Relaxed structures from a DFT study of an O vacancy near the interface of amorphous HfO2 on monolayer WSe2

They can include metastable forms and reference structures, such as a clean host or a free molecule. Learned potentials proposed many of the starting structures, and made any amorphous part.

A periodic cell (H16Hf100O207Se64W32, charge +2), relaxed in HSE06+D3(BJ):
419
Lattice="13.1978 11.4296 0 -13.1978 11.4296 0 0 0 20.1295" pbc="T T T"
Se -4.547 12.125 1.545
Se -6.226 14.987 1.542
Se -2.879 3.548 1.578
Se 3.648 3.535 1.629
Se 0.39 3.552 1.604
Se -4.558 6.42 1.572
Se -1.244 6.408 1.584
Se 2.021 6.426 1.614
Se 5.281 6.431 1.587
Se -9.546 9.308 1.643
Se -6.179 9.277 1.587
Se -2.89 9.274 1.583
Se 0.397 9.274 1.605
Se 3.651 9.321 1.643
Se 7 9.319 1.605
Se 10.316 9.295 1.592
Se -11.187 12.125 1.641
Se -1.235 12.127 1.587
Se 2.029 12.118 1.637
Se 8.658 12.133 1.582
Se 11.953 12.132 1.608
Se -7.889 12.167 1.622
Se 5.321 12.161 1.644
Se -2.877 14.976 1.55
Se 0.396 14.978 1.589
Se 3.665 14.959 1.633
Se 6.979 14.978 1.574
Se -1.241 17.846 1.577
Se 5.295 17.838 1.59
Se -4.559 17.873 1.552
Se 2.027 17.85 1.614
Se 0.392 20.709 1.609
W -6.209 5.462 3.209
W -2.901 5.46 3.22
W -7.858 8.343 3.214
W -4.548 8.328 3.227
W -1.256 8.311 3.242
W 8.65 8.343 3.219
W 5.329 8.354 3.227
W -6.192 11.191 3.217
W -2.903 11.186 3.223
W -4.551 14.043 3.183
W -1.262 14.032 3.236
W 8.653 14.042 3.22
W -6.215 16.899 3.18
W -2.904 16.888 3.194
W 0.373 16.886 3.242
W -1.258 19.743 3.246
W -1.26 2.604 3.259
W 2.017 2.595 3.287
W 0.374 5.461 3.255
W 3.658 5.455 3.251
W 2.032 8.328 3.276
W -12.819 11.169 3.286
W -9.524 11.194 3.286
W 0.381 11.17 3.277
W 3.678 11.194 3.303
W 7.009 11.207 3.254
W 10.298 11.188 3.253
W 2.016 14.023 3.277
W -7.858 14.071 3.251
W 5.341 14.064 3.273
W 3.657 16.881 3.252
W 2.026 19.751 3.269
Se 5.344 6.427 4.832
Se -6.164 15.017 4.84
Se -4.561 17.84 4.828
Se 5.336 17.859 4.833
Se -2.918 3.573 4.889
Se 0.366 3.571 4.922
Se 3.674 3.56 4.913
Se -4.56 6.412 4.858
Se -1.278 6.413 4.903
Se 2.016 6.412 4.907
Se -9.494 9.267 4.901
Se -6.203 9.285 4.872
Se -2.907 9.283 4.886
Se 0.372 9.261 4.923
Se 3.698 9.269 4.928
Se 6.999 9.282 4.882
Se 10.289 9.271 4.899
Se -11.171 12.121 4.948
Se -1.279 12.137 4.903
Se 2.017 12.128 4.947
Se 11.928 12.137 4.925
Se -7.819 12.161 4.901
Se -4.55 12.155 4.861
Se 5.373 12.165 4.934
Se 8.657 12.156 4.902
Se -2.926 14.997 4.86
Se 0.359 14.994 4.908
Se 3.66 14.99 4.915
Se 7.031 15.013 4.87
Se -1.285 17.831 4.889
Se 2.004 17.838 4.897
Se 0.376 20.683 4.927
H 5.974 6.439 7.026
H -7.324 6.634 7.023
H 2.904 5.608 7.185
H 2.796 16.908 7.206
H -4.703 7.127 7.312
O -7.696 14.834 7.311
O 5.446 14.858 7.268
H -4.794 18.41 7.344
H -12.862 11.676 7.549
H 0.357 11.747 7.552
O 3.538 17.388 7.583
O 0.981 2.095 7.731
O 3.583 5.988 7.749
O 0.132 10.822 7.729
O 0.068 22.196 7.725
O -2.205 2.465 7.813
O 0.937 13.487 7.781
O 6.248 6.158 7.909
O -7.088 6.317 7.903
O -9.977 9.291 7.878
O -2.196 13.866 7.853
O 8.332 7.685 7.996
O -4.804 7.776 8.018
Hf -7.186 13.102 8.087
Hf 5.971 13.153 8.095
O 2.808 9.392 8.178
O -9.135 12.38 8.229
O 4.018 12.389 8.257
O -0.094 16.456 8.345
O -5.176 12.69 8.44
O -0.098 5.023 8.475
O 7.979 12.763 8.452
O 1.077 19.115 8.468
Hf -0.497 3.146 8.583
O 1.081 7.618 8.569
Hf -0.502 14.597 8.604
Hf 4.968 16.124 8.712
Hf 5.074 4.637 8.8
Hf 3.071 19 8.845
O -1.318 19.975 8.835
O -1.255 8.614 8.917
O -2.551 6.4 9.005
O -7.155 11.121 8.972
O 6.023 11.204 8.998
Hf -10.765 13.296 9.016
O -2.556 17.72 8.957
Hf 3.077 7.535 9.053
O 5.087 8.66 9.134
Hf 0.709 9.611 9.103
Hf 2.393 13.295 9.086
Hf -9.1 10.433 9.214
O 3.156 15.197 9.154
Hf 0.493 21.009 9.185
O 3.253 3.764 9.283
Hf -3.195 8.27 9.344
Hf 4.081 10.506 9.276
Hf 9.911 13.429 9.329
Hf -3.244 19.579 9.288
O -8.099 8.506 9.407
Hf -3.278 13.365 9.353
Hf -0.502 6.689 9.49
Hf -6.363 7.464 9.502
Hf 6.706 7.484 9.46
Hf -0.449 18.062 9.455
O -11.09 11.338 9.629
O -4.388 15.082 9.645
O 8.75 15.158 9.603
O -3.309 11.108 9.729
O 9.862 11.222 9.738
O -7.346 14.206 9.736
O 5.81 14.328 9.701
O 8.092 9.157 9.837
O 2.107 11.364 9.805
Hf -5.376 11.178 9.908
Hf 7.817 11.201 9.886
O -5.076 9.153 9.954
O 4.537 6.412 10.07
O 0.825 2.863 10.208
O 0.83 14.332 10.232
O 6.404 16.915 10.181
O 3.945 17.496 10.178
O -1.495 1.334 10.299
O -1.905 3.639 10.278
O -1.821 15.068 10.332
O -6.621 16.686 10.3
O 2.364 20.396 10.328
O -1.507 12.727 10.386
Hf -3.294 5.165 10.562
O 1.98 6.179 10.61
O 2.348 8.988 10.607
Hf -3.239 16.565 10.561
O 1.43 17.569 10.624
O -4.395 6.999 10.758
O -4.329 18.425 10.753
O -0.097 10.513 10.932
O -0.11 22.107 10.896
Hf 7.28 14.737 11.028
Hf 2.308 15.793 10.98
O -0.053 19.578 11.016
Hf 2.311 4.26 11.064
O 0.032 7.896 11.14
O -4.829 12.804 11.082
O 8.363 12.869 11.1
O -10.145 13.283 11.123
O 3.18 13.466 11.111
Hf -5.89 14.741 11.066
O -2.697 20.421 11.158
O -1.619 6.035 11.345
O -2.674 8.912 11.271
O -8.953 10.726 11.34
Hf -1.986 11.018 11.348
O -1.576 17.554 11.281
O 4.309 10.719 11.365
Hf 11.15 11.09 11.372
O -6.805 7.798 11.638
O 6.451 7.844 11.555
O -6.158 10.448 11.729
O 7.113 10.469 11.715
Hf -11.443 11.252 11.689
Hf -0.638 2.636 11.77
Hf 1.756 10.951 11.841
Hf -0.531 14.016 11.842
Hf 5.342 6.061 11.921
Hf 5.146 17.493 11.852
Hf 1.754 19.2 11.902
O -4.372 4.358 12.098
Hf 1.848 7.671 12.106
Hf -4.797 8.686 12.135
Hf 8.509 8.723 12.05
O -4.344 15.788 12.114
O 3.854 4.694 12.249
O -6.889 13.303 12.338
O 6.285 13.325 12.3
O 0.832 4.181 12.39
Hf -8.773 12.638 12.414
Hf 4.396 12.683 12.415
O 0.851 15.584 12.414
O 3.7 16.11 12.379
O 3.78 19.244 12.422
O 3.92 7.778 12.526
O 6.299 15.878 12.507
Hf -1.418 7.587 12.602
Hf -7.966 9.343 12.605
Hf 5.358 9.342 12.649
Hf -1.431 19.092 12.554
O 0.739 1.305 12.654
O 0.801 12.629 12.669
O -6.872 15.802 12.704
O 11.246 12.678 12.76
O -3.869 10.597 12.948
O 9.402 10.671 12.882
O -1.849 12.414 12.892
O 1.474 21.044 12.918
O 1.467 9.418 13.148
Hf -5.601 11.91 13.142
Hf 7.649 11.963 13.117
O -1.508 3.738 13.268
O -10.267 11.672 13.341
O 2.978 11.579 13.373
O -1.437 15.003 13.376
O 0.518 18.533 13.398
O 0.506 6.927 13.478
O -3.339 19.476 13.473
O -1.24 21.044 13.466
O -3.394 8.1 13.594
O -1.111 9.403 13.627
O -7.678 11.226 13.646
O 5.634 11.271 13.622
O 7.253 8.854 13.714
O -4.543 13.577 13.709
O -6.126 8.915 13.767
O 8.518 13.728 13.799
O -9.41 13.957 13.917
Hf 7.825 15.715 13.903
O 3.717 13.9 13.977
Hf -5.195 15.593 13.965
O 5.13 17.731 14.004
Hf -0.066 5.015 14.087
O -5.22 6.295 14.074
O 5.451 6.356 14.082
O -1.641 17.593 14.067
Hf -2.709 2.436 14.235
O -1.78 6.237 14.164
Hf 0.159 16.496 14.16
Hf -2.595 13.663 14.28
O -5.048 17.582 14.281
Hf 1.941 1.695 14.401
Hf 4.563 4.344 14.364
Hf 4.242 15.8 14.425
Hf 1.912 12.961 14.463
O 2.991 5.552 14.586
Hf -2.763 9.912 14.632
O 2.562 16.991 14.6
O -8.528 8.976 14.658
O 4.94 8.993 14.678
Hf 10.339 10.068 14.735
Hf 0.487 21.148 14.69
O 0.619 3.142 14.827
O 0.744 14.58 14.85
O -3.628 4.336 15.127
Hf -6.662 7.455 15.097
Hf 0.507 9.369 15.069
O 7.686 11.386 15.117
O 6.214 15.401 15.076
Hf -3.472 6.559 15.19
Hf 6.839 7.545 15.212
O -5.791 11.593 15.18
O -6.735 15.28 15.213
O -3.583 15.366 15.218
Hf -3.255 17.964 15.168
Hf 3.313 18.727 15.224
Hf 3.705 7.256 15.267
O 10.194 12.117 15.267
O -11.854 11.392 15.363
O 1.315 11.247 15.467
Hf -7.599 10.621 15.631
Hf 5.674 10.748 15.579
O -3.201 11.807 15.552
O 2.282 8.612 15.713
O 1.711 19.951 15.7
O -1.111 21.877 15.801
O -1.171 10.391 15.911
O -2.925 19.822 15.919
O -1.727 2.656 16.063
O -0.011 5.216 16.088
O -3.181 8.537 16.097
O -1.581 13.818 16.067
O -0.004 16.624 16.235
O 5.012 18.377 16.332
O 2.343 2.146 16.41
O 4.382 4.01 16.492
O -5.316 6.709 16.473
O 5.385 7.035 16.474
O -6.611 9.109 16.511
O 2.296 13.51 16.497
O 4.18 15.394 16.517
O -0.025 7.942 16.574
O 6.72 9.384 16.65
O 6.079 12.644 16.631
O -4.993 18.357 16.639
O 4.083 11.095 16.848
O -9.181 11.184 16.847
O -2.648 16.999 16.787
Hf 0.214 3.31 16.89
Hf -4.778 12.124 16.917
Hf 8.337 12.257 16.905
O 8.128 14.336 16.861
Hf 0.294 14.654 16.902
O -2.882 5.898 17.026
Hf 6.165 14.807 17.03
O 3.115 6.613 17.108
O 9.722 10.605 17.062
Hf 11.396 12.008 17.072
O -5.153 14.105 17.128
O 2.756 18.127 17.07
Hf -3.083 3.803 17.23
Hf -1.567 11.956 17.151
Hf -6.896 15.08 17.227
Hf -3.068 15.018 17.261
O -0.639 19.399 17.312
Hf 2.041 11.564 17.419
Hf -11.354 11.677 17.37
O 0.07 1.257 17.549
O -6.689 11.516 17.506
Hf -0.784 6.279 17.745
O 0.189 12.606 17.691
Hf 1.783 8.011 17.761
O -3.116 12.957 17.947
O 9.991 13.141 17.938
Hf 1.413 19.441 17.863
Hf -2.475 20.307 17.86
Hf 3.245 3.169 17.968
O -4.387 10.481 18.029
Hf -0.969 17.423 18.034
O -1.267 4.199 18.104
Hf -2.908 8.917 18.079
Hf 3.211 14.553 18.112
O 6.231 16.546 18.107
O 1.389 9.933 18.233
O -1.291 15.348 18.19
Hf 4.533 17.945 18.204
O 1.34 21.438 18.234
O 1.485 3.853 18.283
Hf 4.834 6.571 18.327
O -6.641 16.679 18.276
Hf -5.349 6.316 18.375
Hf 5.12 12.006 18.443
O -7.923 13.841 18.428
O 1.416 15.183 18.403
Hf -6.193 9.439 18.456
O 7.341 11.556 18.506
Hf 7.031 9.523 18.632
O 11.785 10.51 18.606
Hf -8.364 11.853 18.62
Hf -4.81 18.069 18.561
O -1.622 10.473 18.657
O 5.227 14.052 18.67
O 0.809 6.687 18.798
O -6.972 7.548 18.805
O 8.856 8.684 18.806
O 3.15 12.575 18.812
O -10.24 12.65 18.796
O -4.087 16.05 18.824
O -2.617 18.448 18.795
H -0.458 21.807 18.756
O -4.249 4.601 18.887
O -1.843 7.568 18.851
O -4.575 8.132 18.878
O 3.671 8.161 18.949
H -0.721 10.162 18.853
O 3.389 19.527 18.931
O 6.55 7.587 19.02
O 0.675 18.018 18.997
O 3.774 4.945 19.121
H 4.118 8.998 19.223
O 3.52 16.428 19.154
H 2.863 5.246 19.283
O 5.255 10.212 19.272
H 2.588 16.689 19.272
O -7.772 10.178 19.424
H -4.617 15.503 19.411
H -9.435 8.805 19.468
H 8.586 15.39 19.507

A periodic cell (H16Hf100O207Se64W32, charge +1, net moment 1 μB), relaxed in HSE06+D3(BJ):
419
Lattice="13.1978 11.4296 0 -13.1978 11.4296 0 0 0 20.1295" pbc="T T T"
Se -4.525 6.414 1.546
Se -4.513 12.109 1.548
Se -6.198 14.962 1.539
Se -4.527 17.856 1.54
Se -2.849 3.531 1.566
Se 0.415 3.534 1.595
Se 3.676 3.511 1.616
Se -1.211 6.39 1.586
Se 2.047 6.407 1.61
Se 5.308 6.408 1.573
Se -9.528 9.296 1.621
Se -6.164 9.279 1.564
Se -2.856 9.266 1.573
Se 0.421 9.256 1.604
Se 3.674 9.304 1.632
Se 7.03 9.294 1.581
Se 10.338 9.274 1.579
Se -11.155 12.102 1.629
Se -7.86 12.128 1.605
Se -1.213 12.111 1.589
Se 2.049 12.1 1.631
Se 5.341 12.137 1.623
Se 8.685 12.114 1.564
Se 11.98 12.116 1.601
Se 3.682 14.939 1.618
Se -2.849 14.96 1.552
Se 0.416 14.962 1.586
Se 7.003 14.961 1.554
Se -1.214 17.827 1.574
Se 2.045 17.836 1.606
Se 5.316 17.826 1.571
Se 0.415 20.69 1.603
W -2.877 5.444 3.206
W 3.686 5.433 3.239
W -6.183 5.451 3.182
W -7.843 8.33 3.198
W -4.522 8.318 3.205
W -1.232 8.294 3.239
W 5.355 8.335 3.209
W 8.674 8.322 3.209
W -6.165 11.181 3.215
W -2.877 11.168 3.227
W 7.034 11.188 3.233
W 10.321 11.169 3.24
W -7.834 14.04 3.239
W -4.523 14.024 3.185
W -1.237 14.015 3.238
W 8.678 14.025 3.202
W -6.186 16.881 3.17
W -2.878 16.873 3.193
W 0.395 16.868 3.241
W 3.684 16.862 3.235
W -1.236 19.724 3.238
W -1.235 2.588 3.251
W 2.042 2.575 3.273
W 0.401 5.439 3.252
W 2.059 8.31 3.271
W -12.793 11.153 3.278
W -9.495 11.171 3.282
W 0.405 11.152 3.275
W 3.703 11.176 3.293
W 2.04 14.006 3.271
W 5.363 14.046 3.251
W 2.055 19.739 3.264
Se -4.538 6.401 4.835
Se 5.37 6.409 4.816
Se -6.146 14.998 4.833
Se 7.053 15 4.847
Se -4.539 17.824 4.824
Se 5.364 17.842 4.815
Se 0.394 3.548 4.915
Se 3.699 3.538 4.898
Se -2.898 3.557 4.875
Se -1.256 6.392 4.896
Se 2.043 6.391 4.896
Se -9.468 9.247 4.908
Se 0.399 9.242 4.92
Se 3.729 9.25 4.918
Se -6.179 9.265 4.852
Se -2.888 9.259 4.881
Se 7.021 9.266 4.865
Se 10.31 9.255 4.888
Se -11.146 12.105 4.939
Se -7.795 12.142 4.9
Se -4.524 12.138 4.865
Se -1.252 12.12 4.905
Se 2.044 12.111 4.941
Se 5.4 12.15 4.915
Se 8.678 12.14 4.884
Se 11.95 12.119 4.915
Se -2.902 14.983 4.86
Se 0.387 14.978 4.907
Se 3.688 14.973 4.899
Se -1.26 17.817 4.888
Se 2.036 17.819 4.885
Se 0.399 20.668 4.918
H 5.915 6.513 7.025
H -7.37 6.655 7.055
H 2.856 17.202 7.089
H 2.863 5.68 7.156
H -4.755 7.118 7.31
O -7.745 14.846 7.287
O 5.423 14.887 7.258
H -4.778 18.439 7.343
H 0.362 0.34 7.532
H 0.332 11.774 7.543
O 3.553 6.056 7.71
O 0.108 10.848 7.713
O 3.524 17.539 7.694
O 0.112 22.281 7.707
O 0.956 2.101 7.764
O -2.23 2.485 7.806
O 0.916 13.526 7.768
O -2.233 13.895 7.848
O 6.196 6.207 7.897
O -7.068 6.312 7.905
O 8.333 7.707 8.001
O -4.844 7.783 8.002
Hf -7.241 13.122 8.085
Hf 5.944 13.176 8.073
O -10.403 9.378 8.197
O 2.77 9.407 8.184
O 3.995 12.417 8.25
O -9.194 12.383 8.27
O 7.949 12.776 8.432
O -0.134 5.03 8.482
O -5.239 12.74 8.453
O -0.144 16.482 8.47
Hf -0.528 3.153 8.601
O 1.041 7.64 8.563
Hf -0.535 14.611 8.617
O 1.012 19.096 8.557
Hf 4.967 16.146 8.726
Hf 5.013 4.669 8.765
O -1.289 8.623 8.901
O 5.998 11.203 8.947
O -1.306 20.043 8.907
O -2.575 6.403 8.985
O -7.194 11.13 8.957
O -2.567 17.801 9.008
Hf 3.032 7.543 9.066
Hf 0.661 9.629 9.09
Hf -10.803 13.327 9.079
Hf 2.368 13.331 9.072
O 3.137 15.239 9.148
Hf 2.964 18.949 9.111
Hf 0.606 21.063 9.107
O 3.173 3.832 9.214
O 5.037 8.645 9.184
Hf -3.231 8.271 9.321
O -8.215 8.531 9.349
Hf -9.152 10.475 9.282
Hf 4.057 10.515 9.257
Hf 9.879 13.435 9.312
Hf -3.252 19.661 9.304
Hf -3.304 13.417 9.364
Hf -0.526 6.698 9.495
Hf -6.4 7.487 9.496
Hf 6.72 7.472 9.47
O -4.449 15.123 9.621
O 8.73 15.156 9.582
Hf -0.508 18.119 9.551
O -3.36 11.181 9.746
O 9.825 11.192 9.69
O -7.407 14.254 9.716
O 5.794 14.346 9.688
O 8.053 9.177 9.838
O -11.117 11.416 9.816
O 2.086 11.406 9.803
O -5.118 9.19 9.911
Hf -5.422 11.222 9.913
Hf 7.773 11.211 9.868
O 4.418 6.356 10.087
O 0.791 2.874 10.229
O 0.801 14.331 10.231
O 6.464 16.912 10.203
O 4.069 17.5 10.198
O -1.516 1.323 10.271
O -1.936 3.633 10.298
O -1.499 12.736 10.342
O -1.918 15.048 10.328
O -6.66 16.753 10.258
Hf -3.323 5.173 10.542
O 1.887 6.204 10.609
O 2.268 9.03 10.62
Hf -3.31 16.595 10.563
O 1.618 17.654 10.616
O 2.204 20.476 10.624
O -4.419 7.03 10.72
O -4.415 18.452 10.729
O -0.153 10.527 10.914
O -0.204 22 10.912
Hf 7.27 14.736 11.023
Hf -5.946 14.755 11.041
Hf 2.319 15.766 11.012
Hf 2.289 4.254 11.07
O -0.033 7.927 11.148
O -4.878 12.859 11.101
O 8.359 12.866 11.073
O -10.054 13.559 11.136
O 3.164 13.553 11.109
O -2.719 8.969 11.236
O -0.11 19.441 11.19
O -2.747 20.406 11.21
O -1.67 6.062 11.335
O -8.918 10.745 11.343
O 4.295 10.752 11.331
Hf -2.036 11.059 11.349
Hf 11.092 11.095 11.325
O -1.668 17.493 11.37
O -6.823 7.836 11.608
O 6.384 7.855 11.562
O -6.163 10.492 11.734
O 7.067 10.486 11.698
Hf -0.643 2.609 11.788
Hf 1.689 10.947 11.819
Hf -11.584 10.972 11.825
Hf -0.586 14.018 11.821
Hf 5.272 6.073 11.908
Hf 5.197 17.488 11.892
O -4.394 4.359 12.076
Hf 1.774 7.678 12.098
Hf -4.781 8.739 12.102
Hf 8.431 8.732 12.061
O -4.402 15.797 12.098
Hf 1.688 19.149 12.123
O 3.767 4.746 12.309
O -6.955 13.307 12.343
O 6.266 13.305 12.269
O 0.798 4.188 12.392
Hf -8.853 12.663 12.408
Hf 4.368 12.686 12.386
O 0.819 15.609 12.383
O 3.726 16.118 12.377
O 3.845 7.808 12.49
O 6.283 15.839 12.542
O 3.79 19.226 12.451
O 0.7 1.23 12.649
Hf -1.468 7.598 12.614
Hf -7.952 9.35 12.604
Hf 5.275 9.361 12.631
O 0.753 12.632 12.643
O -6.929 15.823 12.632
Hf -1.527 19.06 12.648
O 11.214 12.646 12.741
O -1.911 12.524 12.841
O 9.36 10.659 12.882
O -3.903 10.643 12.962
Hf 7.623 11.946 13.119
O 1.382 9.44 13.167
Hf -5.655 11.951 13.192
O 1.32 20.897 13.176
O -1.493 3.689 13.313
O -10.317 11.589 13.324
O 2.933 11.576 13.323
O -1.496 15.052 13.339
O 0.458 6.955 13.501
O -3.418 8.08 13.526
O 0.416 18.414 13.545
O -3.469 19.49 13.518
O -1.206 9.463 13.627
O -7.689 11.236 13.645
O 5.587 11.282 13.625
O 7.133 8.907 13.703
O -6.07 8.959 13.743
O -1.289 20.9 13.71
O -4.619 13.653 13.755
O 8.532 13.695 13.769
O -9.529 13.908 13.943
Hf -5.285 15.647 13.932
Hf 7.855 15.685 13.911
O 3.694 13.879 13.961
Hf -0.052 5.002 14.122
O -1.782 6.192 14.133
O -5.193 6.261 14.062
O 5.288 6.337 14.082
Hf -0.05 16.417 14.106
O -1.809 17.583 14.124
O 5.231 17.727 14.05
O -5.192 17.642 14.156
Hf -2.704 2.38 14.254
Hf -2.677 13.707 14.292
Hf 4.404 4.327 14.358
Hf -11.358 12.972 14.43
Hf 1.881 12.963 14.435
Hf 4.326 15.752 14.4
O 2.821 5.542 14.622
O -8.424 8.927 14.645
O 2.733 16.954 14.635
O 4.813 8.989 14.674
Hf -2.847 9.95 14.683
O 0.624 3.107 14.837
Hf 10.233 10.01 14.774
O 0.645 14.511 14.818
Hf 0.405 9.437 15.045
O -3.61 4.272 15.134
Hf -6.568 7.506 15.09
Hf 6.663 7.545 15.137
O 7.685 11.359 15.107
O -6.86 15.294 15.117
O 6.278 15.331 15.091
Hf 0.336 20.842 15.082
Hf -3.452 6.511 15.174
O -3.601 15.615 15.197
Hf -3.438 17.922 15.2
Hf 3.546 7.241 15.295
O -5.876 11.7 15.303
O 10.209 12.065 15.299
Hf 3.486 18.656 15.278
O 1.279 11.233 15.438
O -12.009 11.257 15.438
O -3.174 11.967 15.417
Hf -7.658 10.615 15.599
Hf 5.637 10.736 15.572
O 2.032 8.509 15.767
O 2.034 19.969 15.771
O -1.245 10.383 15.949
O -3.057 8.396 15.966
O -3.058 19.78 15.959
O -1.723 2.597 16.097
O -0.07 5.195 16.144
O -1.701 13.916 16.106
O -0.082 16.582 16.126
O -1.288 21.728 16.051
O 2.291 2.08 16.423
O -5.247 6.778 16.429
O -8.005 7.05 16.416
O 4.304 3.995 16.468
O 5.236 7.065 16.466
O -6.468 9.272 16.546
O 2.277 13.507 16.457
O 4.252 15.368 16.511
O -5.235 18.248 16.508
O 6.695 9.366 16.62
O 6.081 12.574 16.647
O -9.255 11.114 16.761
O 4.031 11.084 16.826
O -0.321 19.437 16.838
Hf 0.23 3.241 16.897
O -0.351 8.034 16.874
Hf 8.307 12.209 16.933
O 8.144 14.284 16.87
Hf 0.239 14.621 16.88
Hf -4.776 12.176 17.013
O -5.131 14.202 16.96
O -2.978 5.834 17.09
O 2.988 6.615 17.144
Hf 11.381 12.012 17.139
Hf 6.209 14.819 17.076
Hf -6.928 15.067 17.124
O -2.948 17.241 17.083
O 2.953 18.006 17.113
O 9.612 10.615 17.186
Hf -1.765 11.941 17.226
Hf -3.105 3.72 17.262
Hf -3.087 15.131 17.282
Hf -11.31 11.618 17.41
Hf 1.979 11.598 17.41
O -3.56 10.607 17.496
O 0.067 1.22 17.598
O 0.106 12.602 17.617
Hf 1.669 8.009 17.843
Hf 1.682 19.428 17.848
Hf -2.372 20.355 17.8
Hf -0.825 6.12 17.922
Hf -2.387 8.867 17.853
Hf -0.827 17.546 17.886
Hf 3.254 3.09 17.971
O -3.173 13.138 18.043
O 9.965 13.12 17.997
Hf 3.219 14.557 18.068
O -1.29 15.501 18.142
O 6.443 16.55 18.076
O -1.284 4.091 18.166
O -6.736 16.663 18.217
O 1.491 3.8 18.291
Hf -5.044 6.392 18.325
Hf 4.735 6.57 18.32
O 1.388 9.961 18.281
O -7.868 13.82 18.328
O 1.424 15.211 18.324
Hf 4.738 17.897 18.252
O 1.397 21.386 18.282
O -6.013 11.506 18.441
Hf 5.101 11.956 18.431
Hf -4.984 17.936 18.406
Hf -6.071 9.4 18.508
Hf -8.179 11.778 18.452
O -4.332 8.303 18.619
O 8.892 8.428 18.639
Hf 7.105 9.481 18.581
O 7.316 11.527 18.554
O -1.3 10.451 18.688
O 11.748 10.564 18.717
O 5.232 14.018 18.661
H -0.338 10.298 18.789
O -10.118 12.593 18.768
O 3.126 12.581 18.783
O -4.184 4.557 18.935
O 0.798 6.624 18.888
O -6.728 7.491 18.883
O -4.184 16.024 18.913
O 0.782 18.052 18.884
O -1.955 18.816 18.91
H -0.512 21.874 18.937
O -1.934 7.365 18.981
O 6.493 7.565 18.96
O 3.583 8.156 18.973
O 3.581 19.476 18.975
O 3.745 4.907 19.106
O -7.916 9.96 19.141
H 2.817 5.17 19.244
H -9.087 8.856 19.192
H 4.085 8.987 19.183
O 5.279 10.123 19.182
O 3.628 16.383 19.151
H 2.713 16.702 19.247
H 8.516 15.399 19.512
H -4.665 15.457 19.524
